Relaxed crystal structures

TiTa3 (Pm-3n), relaxed in r2SCAN:
{"group": "Pm-3n", "cell": {"a": 5.24}, "sites": [["Ti", "2a", 0, 0, 0], ["Ta", "6c", 0.25, 0, 0.5]]}

TiTa7 (Pm-3), relaxed in r2SCAN:
{"group": "Pm-3", "cell": {"a": 5.265}, "sites": [["Ti", "1a", 0, 0, 0], ["Ta", "1b", 0.5, 0.5, 0.5], ["Ta", "6f", 0.2497, 0, 0.5]]}

Ti3Ta5 (P-4m2), relaxed in r2SCAN:
{"group": "P-4m2", "cell": {"a": 5.224, "c": 5.229}, "sites": [["Ti", "1a", 0, 0, 0], ["Ta", "1d", 0, 0, 0.5], ["Ti", "2g", 0, 0.5, 0.7662], ["Ta", "4k", 0.2497, 0.5, 0.2639]]}

Ti4TaN5 (I4/m), relaxed in r2SCAN:
{"group": "I4/m", "cell": {"a": 6.753, "c": 4.268}, "sites": [["Ta", "2a", 0, 0, 0], ["Ti", "8h", 0.1947, 0.4007, 0], ["N", "2b", 0, 0, 0.5], ["N", "8h", 0.3019, 0.1034, 0]]}

TiTa7 (R-3m), relaxed in r2SCAN:
{"group": "R-3m", "cell": {"a": 9.339, "c": 11.41}, "sites": [["Ti", "6c", 0, 0, 0.1262], ["Ta", "6c", 0, 0, 0.3754], ["Ta", "18h", 0.8341, 0.1659, 0.2914], ["Ta", "18h", 0.1664, 0.8336, 0.4585]]}

Ti7Ta (P-6m2), relaxed in r2SCAN:
{"group": "P-6m2", "cell": {"a": 5.861, "c": 4.69}, "sites": [["Ta", "1a", 0, 0, 0], ["Ti", "3j", 0.4998, 0.5002, 0], ["Ti", "1f", "2/3", "1/3", 0.5], ["Ti", "3k", 0.166, 0.834, 0.5]]}

Ti7Ta (Amm2), relaxed in r2SCAN:
{"group": "Amm2", "cell": {"a": 4.601, "b": 6.108, "c": 9.905}, "sites": [["Ta", "2a", 0, 0, 0], ["Ti", "2a", 0, 0, 0.5199], ["Ti", "4d", 0, 0.2382, 0.2624], ["Ti", "2b", 0.5, 0, 0.1853], ["Ti", "2b", 0.5, 0, 0.7086], ["Ti", "4e", 0.5, 0.2376, 0.4465]]}

Ti3Ta4 (P6/mmm), relaxed in r2SCAN:
{"group": "P6/mmm", "cell": {"a": 5.244, "c": 5.207}, "sites": [["Ti", "3f", 0.5, 0, 0], ["Ta", "2e", 0, 0, 0.2567], ["Ta", "2d", "1/3", "2/3", 0.5]]}

Ta (P6/mmm), relaxed in r2SCAN:
{"group": "P6/mmm", "cell": {"a": 5.359, "c": 5.249}, "sites": [["Ta", "3f", 0.5, 0, 0], ["Ta", "2e", 0, 0, 0.2564], ["Ta", "2d", "1/3", "2/3", 0.5]]}

TiTa7 (R-3m), relaxed in PBEsol:
{"group": "R-3m", "cell": {"a": 9.254, "c": 11.342}, "sites": [["Ti", "6c", 0, 0, 0.127], ["Ta", "6c", 0, 0, 0.3752], ["Ta", "18h", 0.8338, 0.1662, 0.2914], ["Ta", "18h", 0.1668, 0.8332, 0.4585]]}

TiTa3 (C2/m), relaxed in r2SCAN:
{"group": "C2/m", "cell": {"a": 4.697, "b": 3.303, "c": 18.407, "beta": 89.2}, "sites": [["Ti", "4i", 0.1979, 0, 0.0612], ["Ta", "4i", 0.7728, 0, 0.1828], ["Ta", "4i", 0.2656, 0, 0.3097], ["Ta", "4i", 0.7561, 0, 0.4364]]}

TiTa3 (C2/m), relaxed in r2SCAN:
{"group": "C2/m", "cell": {"a": 10.916, "b": 18.645, "c": 2.847, "beta": 99.77}, "sites": [["Ti", "4i", 0.1258, 0, 0.1081], ["Ti", "4h", 0, 0.1221, 0.5], ["Ta", "4i", 0.3732, 0, 0.7404], ["Ta", "8j", 0.2508, 0.1261, 0.0129], ["Ta", "4h", 0, 0.3748, 0.5], ["Ta", "8j", 0.1243, 0.2492, 0.2507]]}

Ti3Ta7 (P2/m), relaxed in PBEsol:
{"group": "P2/m", "cell": {"a": 13.366, "b": 4.611, "c": 2.83, "beta": 94.94}, "sites": [["Ti", "2m", 0.1017, 0, 0.1173], ["Ti", "1f", 0, 0.5, 0.5], ["Ta", "2m", 0.2967, 0, 0.593], ["Ta", "1d", 0.5, 0, 0], ["Ta", "2n", 0.1984, 0.5, 0.877], ["Ta", "2n", 0.3988, 0.5, 0.2917]]}

Ti4Ta11 (C2/m), relaxed in PBEsol:
{"group": "C2/m", "cell": {"a": 13.462, "b": 13.839, "c": 2.829, "beta": 98.07}, "sites": [["Ti", "4i", 0.1022, 0, 0.0222], ["Ti", "4h", 0, 0.1625, 0.5], ["Ta", "4i", 0.2983, 0, 0.7053], ["Ta", "2d", 0, 0.5, 0.5], ["Ta", "8j", 0.2, 0.1678, 0.2993], ["Ta", "8j", 0.4006, 0.1683, 0.0988]]}

TiTa3 (R3m), relaxed in PBEsol:
{"group": "R3m", "cell": {"a": 18.437, "c": 2.833}, "sites": [["Ti", "3a", 0, 0, 0.24], ["Ti", "9b", 0.9155, 0.0845, 0.3564], ["Ta", "9b", 0.0818, 0.9182, 0.7465], ["Ta", "18c", 0.2495, -0.0002, 0.0528], ["Ta", "9b", 0.1667, 0.8333, 0.3929]]}

TiTa3 (R3m), relaxed in r2SCAN:
{"group": "R3m", "cell": {"a": 18.605, "c": 2.852}, "sites": [["Ti", "3a", 0, 0, 0.255], ["Ti", "9b", 0.9158, 0.0842, 0.343], ["Ta", "9b", 0.0821, 0.9179, 0.7578], ["Ta", "18c", 0.2498, -0.0006, 0.0591], ["Ta", "9b", 0.167, 0.833, 0.3981]]}
